Relaxed structures from a DFT study of C on O's site in Ga2O3 (C2/m); at a 3-fold site of O

They can include metastable forms, forms that only their symmetry keeps from distorting, and reference structures, such as a clean host or a free molecule. Many lattices were held, and may come from another functional. Learned potentials proposed many of the starting structures, and made any amorphous part.

A supercell with the defect (1 C, 32 Ga and 47 O atoms, charge -1, net moment 1 μB), relaxed in r2SCAN:
80
Lattice="-7.5171 -1.5199 5.6388 -6.1283 7.5996 -0.0022 -4.7395 -7.5996 -5.6432" pbc="T T T"
O -8.806 -3.07 -5.294
Ga -6.941 -6.081 -4.61
Ga -6.947 -3.04 -4.601
O -5.042 -6.034 -4.265
C -11.237 -1.524 -4.294
Ga -4.04 -4.541 -3.988
Ga -10.198 -3.046 -3.985
Ga -10.196 -0.004 -3.99
O -7.458 -7.541 -3.425
O -7.305 -4.556 -3.442
O -7.294 -1.514 -3.441
O -9.688 -6.085 -2.19
O -9.634 -3.074 -2.196
O -3.568 -1.516 -2.212
O -9.634 0.029 -2.202
O -9.695 3.034 -2.222
Ga -6.832 -4.569 -1.671
Ga -12.98 -3.05 -1.693
Ga -6.831 -1.524 -1.669
Ga -12.974 0.002 -1.701
Ga -6.832 1.523 -1.656
Ga -6.847 4.561 -1.645
O -11.961 -4.555 -1.384
O -5.833 -3.045 -1.38
O -11.965 -1.525 -1.43
O -5.834 -0.003 -1.379
O -11.96 1.508 -1.397
O -5.841 3.045 -1.371
Ga -3.923 -3.053 -1.062
Ga -10.037 -1.521 -1.098
Ga -3.924 0.018 -1.064
Ga -10.048 1.515 -1.057
Ga -10.039 -7.604 -1.037
Ga -10.045 -4.558 -1.049
O -14.286 -3.034 -0.354
O -8.154 -1.525 -0.352
O -14.271 0.015 -0.354
O -2.082 0.082 -0.403
O -8.212 4.476 -0.395
O -8.148 -4.562 -0.343
O -8.158 1.504 -0.344
O -10.217 -3.033 0.347
O -16.317 -1.475 0.345
O -4.086 -1.525 0.348
O -10.223 -0.018 0.339
O -4.109 1.536 0.338
O -10.239 3.006 0.334
O -10.212 -6.062 0.355
Ga -8.329 -3.038 1.047
Ga -14.462 -1.51 1.042
Ga -8.331 -0.009 1.043
Ga -14.453 1.53 1.046
Ga -8.331 3.03 1.041
Ga -8.381 6.073 1.094
O -12.552 -4.539 1.369
O -6.416 -3.041 1.375
O -12.55 -1.511 1.355
O -6.415 -0.021 1.38
O -12.549 1.533 1.366
O -6.433 2.98 1.406
Ga -11.556 0.012 1.64
Ga -11.551 -3.025 1.651
Ga -5.409 -1.531 1.673
Ga -5.406 1.495 1.675
Ga -11.538 3.044 1.667
O -8.692 -4.55 2.211
O -8.692 -1.523 2.208
O -14.804 0.013 2.206
O -8.717 1.499 2.202
O -8.847 4.488 2.222
O -11.108 0.021 3.414
O -11.102 3.045 3.443
O -11.078 6.069 3.445
Ga -8.228 -1.508 3.992
Ga -8.214 1.519 3.968
O -7.209 0.004 4.257
O -13.362 4.565 4.275
Ga -11.446 1.528 4.601
Ga -11.447 4.559 4.623
O -9.542 1.526 5.275

A supercell with the defect (1 C, 32 Ga and 47 O atoms, charge -1, net moment 1 μB), relaxed in HSE06:
80
Lattice="-7.5171 -1.5199 5.6388 -6.1283 7.5996 -0.0022 -4.7395 -7.5996 -5.6432" pbc="T T T"
O -8.802 -3.07 -5.289
Ga -6.94 -6.081 -4.608
Ga -6.945 -3.039 -4.599
O -5.038 -6.033 -4.27
C -11.237 -1.524 -4.31
Ga -4.046 -4.541 -3.991
Ga -10.202 -3.048 -3.99
Ga -10.201 -0.001 -3.994
O -7.435 -7.538 -3.418
O -7.283 -4.553 -3.439
O -7.272 -1.513 -3.437
O -9.711 -6.087 -2.191
O -9.662 -3.074 -2.196
O -3.591 -1.514 -2.215
O -9.664 0.028 -2.203
O -9.721 3.034 -2.225
Ga -6.825 -4.566 -1.669
Ga -12.974 -3.052 -1.688
Ga -6.823 -1.522 -1.665
Ga -12.969 0.004 -1.694
Ga -6.824 1.523 -1.653
Ga -6.84 4.56 -1.641
O -11.966 -4.557 -1.378
O -5.836 -3.043 -1.375
O -11.973 -1.525 -1.425
O -5.836 -0.002 -1.373
O -11.967 1.51 -1.392
O -5.845 3.045 -1.367
Ga -3.922 -3.053 -1.065
Ga -10.041 -1.521 -1.1
Ga -3.922 0.021 -1.068
Ga -10.052 1.515 -1.057
Ga -10.042 -7.606 -1.038
Ga -10.049 -4.559 -1.049
O -8.15 -4.561 -0.353
O -14.289 -3.034 -0.362
O -8.156 -1.525 -0.363
O -14.275 0.015 -0.362
O -2.085 0.091 -0.417
O -8.159 1.501 -0.355
O -8.216 4.468 -0.408
O -10.221 -0.018 0.349
O -4.107 1.538 0.348
O -10.238 3.003 0.343
O -10.21 -6.061 0.366
O -10.215 -3.034 0.358
O -16.313 -1.474 0.352
O -4.079 -1.526 0.361
Ga -8.326 -3.039 1.049
Ga -14.46 -1.509 1.044
Ga -8.328 -0.009 1.043
Ga -14.451 1.53 1.048
Ga -8.328 3.029 1.042
Ga -8.383 6.072 1.102
O -12.547 -4.539 1.365
O -6.41 -3.041 1.369
O -12.545 -1.511 1.351
O -6.409 -0.021 1.376
O -12.544 1.532 1.36
O -6.428 2.98 1.401
Ga -11.556 -3.026 1.648
Ga -11.562 0.012 1.637
Ga -5.415 -1.531 1.671
Ga -5.412 1.495 1.674
Ga -11.545 3.043 1.663
O -8.667 -4.551 2.213
O -8.667 -1.524 2.209
O -14.781 0.012 2.209
O -8.692 1.497 2.204
O -8.824 4.484 2.227
O -11.13 0.023 3.41
O -11.123 3.045 3.44
O -11.1 6.069 3.442
Ga -8.223 -1.509 3.995
Ga -8.209 1.517 3.971
O -7.214 0.003 4.262
O -13.367 4.565 4.276
Ga -11.447 1.529 4.6
Ga -11.448 4.558 4.618
O -9.544 1.527 5.265

A supercell with the defect (1 C, 32 Ga and 47 O atoms, charge -1, net moment 1 μB), relaxed in PBEsol:
80
Lattice="-7.5171 -1.5199 5.6388 -6.1283 7.5996 -0.0022 -4.7395 -7.5996 -5.6432" pbc="T T T"
O -8.806 -3.069 -5.293
Ga -6.942 -6.081 -4.606
Ga -6.945 -3.04 -4.597
O -5.041 -6.035 -4.266
C -11.241 -1.524 -4.3
Ga -4.041 -4.542 -3.987
Ga -10.204 -3.046 -3.986
Ga -10.201 -0.005 -3.991
O -7.469 -7.54 -3.424
O -7.311 -4.555 -3.441
O -7.296 -1.513 -3.44
O -9.683 -6.085 -2.188
O -9.629 -3.074 -2.198
O -3.563 -1.515 -2.213
O -9.629 0.028 -2.205
O -9.69 3.032 -2.223
Ga -6.831 -4.568 -1.672
Ga -12.982 -3.05 -1.697
Ga -6.828 -1.523 -1.67
Ga -12.976 0.002 -1.704
Ga -6.83 1.523 -1.657
Ga -6.846 4.56 -1.644
O -11.965 -4.555 -1.385
O -5.835 -3.045 -1.379
O -11.968 -1.526 -1.438
O -5.835 -0.002 -1.38
O -11.964 1.508 -1.399
O -5.843 3.045 -1.371
Ga -10.048 -4.557 -1.051
Ga -3.924 -3.054 -1.065
Ga -10.037 -1.522 -1.103
Ga -3.923 0.019 -1.068
Ga -10.05 1.513 -1.06
Ga -10.04 -7.604 -1.038
O -14.284 -3.033 -0.353
O -8.153 -1.526 -0.352
O -14.27 0.015 -0.353
O -2.082 0.083 -0.403
O -8.213 4.475 -0.395
O -8.147 -4.561 -0.342
O -8.157 1.503 -0.345
O -10.217 -3.033 0.346
O -16.317 -1.476 0.347
O -4.085 -1.525 0.348
O -10.222 -0.019 0.337
O -4.109 1.536 0.338
O -10.24 3.005 0.332
O -10.213 -6.062 0.356
Ga -8.327 -3.038 1.049
Ga -14.46 -1.509 1.045
Ga -8.329 -0.009 1.045
Ga -14.451 1.531 1.049
Ga -8.329 3.029 1.043
Ga -8.382 6.072 1.095
O -12.549 -4.539 1.369
O -6.412 -3.04 1.379
O -12.545 -1.51 1.353
O -6.412 -0.022 1.38
O -12.544 1.535 1.366
O -6.431 2.979 1.407
Ga -11.555 0.013 1.64
Ga -11.55 -3.025 1.651
Ga -5.407 -1.531 1.676
Ga -5.406 1.493 1.678
Ga -11.536 3.045 1.669
O -8.695 -4.549 2.212
O -8.696 -1.524 2.209
O -14.808 0.014 2.206
O -8.723 1.498 2.202
O -8.858 4.485 2.221
O -11.102 0.022 3.413
O -11.097 3.046 3.445
O -11.072 6.069 3.447
Ga -8.228 -1.508 3.993
Ga -8.214 1.518 3.967
O -7.211 0.003 4.255
O -13.367 4.565 4.286
Ga -11.446 1.528 4.599
Ga -11.447 4.559 4.624
O -9.542 1.526 5.276

A supercell with the defect (1 C, 32 Ga and 47 O atoms, charge -1, net moment 1 μB), relaxed in RPBE:
80
Lattice="-7.5171 -1.5199 5.6388 -6.1283 7.5996 -0.0022 -4.7395 -7.5996 -5.6432" pbc="T T T"
O -8.82 -3.068 -5.302
Ga -6.949 -6.084 -4.598
Ga -6.955 -3.041 -4.59
O -5.046 -6.036 -4.254
C -11.249 -1.524 -4.264
Ga -4.034 -4.542 -3.984
Ga -10.2 -3.042 -3.98
Ga -10.197 -0.009 -3.984
O -7.514 -7.544 -3.423
O -7.358 -4.559 -3.436
O -7.345 -1.514 -3.436
O -9.638 -6.081 -2.193
O -9.576 -3.074 -2.205
O -3.515 -1.517 -2.22
O -9.574 0.029 -2.211
O -9.638 3.033 -2.229
Ga -6.839 -4.571 -1.675
Ga -12.989 -3.047 -1.705
Ga -6.836 -1.525 -1.673
Ga -12.981 -0.001 -1.712
Ga -6.838 1.523 -1.661
Ga -6.851 4.562 -1.648
O -11.959 -4.551 -1.397
O -5.829 -3.047 -1.393
O -11.959 -1.526 -1.445
O -5.829 -0.003 -1.395
O -11.956 1.505 -1.415
O -5.836 3.045 -1.386
Ga -10.04 -4.554 -1.059
Ga -3.916 -3.053 -1.072
Ga -10.026 -1.521 -1.113
Ga -3.916 0.015 -1.075
Ga -10.041 1.512 -1.068
Ga -10.032 -7.602 -1.045
O -2.07 0.071 -0.386
O -8.201 4.485 -0.379
O -8.137 -4.561 -0.329
O -14.274 -3.033 -0.342
O -8.142 -1.525 -0.339
O -14.259 0.014 -0.343
O -8.147 1.506 -0.331
O -10.222 -6.062 0.343
O -10.228 -3.031 0.331
O -16.331 -1.477 0.337
O -4.099 -1.525 0.332
O -10.232 -0.019 0.322
O -4.119 1.534 0.323
O -10.25 3.007 0.318
Ga -8.336 -3.037 1.056
Ga -14.469 -1.509 1.052
Ga -8.338 -0.008 1.053
Ga -14.459 1.531 1.056
Ga -8.336 3.032 1.051
Ga -8.384 6.073 1.094
O -12.557 -4.54 1.383
O -6.421 -3.04 1.395
O -12.553 -1.51 1.368
O -6.42 -0.021 1.394
O -12.55 1.535 1.38
O -6.438 2.979 1.421
Ga -11.548 0.013 1.642
Ga -11.544 -3.025 1.652
Ga -5.401 -1.53 1.679
Ga -5.398 1.494 1.68
Ga -11.528 3.046 1.673
O -8.744 -4.548 2.217
O -8.745 -1.523 2.215
O -14.855 0.015 2.21
O -8.774 1.501 2.209
O -8.903 4.489 2.222
O -11.051 0.018 3.407
O -11.052 3.044 3.442
O -11.028 6.07 3.443
Ga -8.232 -1.508 3.99
Ga -8.22 1.521 3.964
O -7.205 0.005 4.241
O -13.359 4.566 4.274
Ga -11.438 1.526 4.591
Ga -11.44 4.559 4.619
O -9.533 1.525 5.288
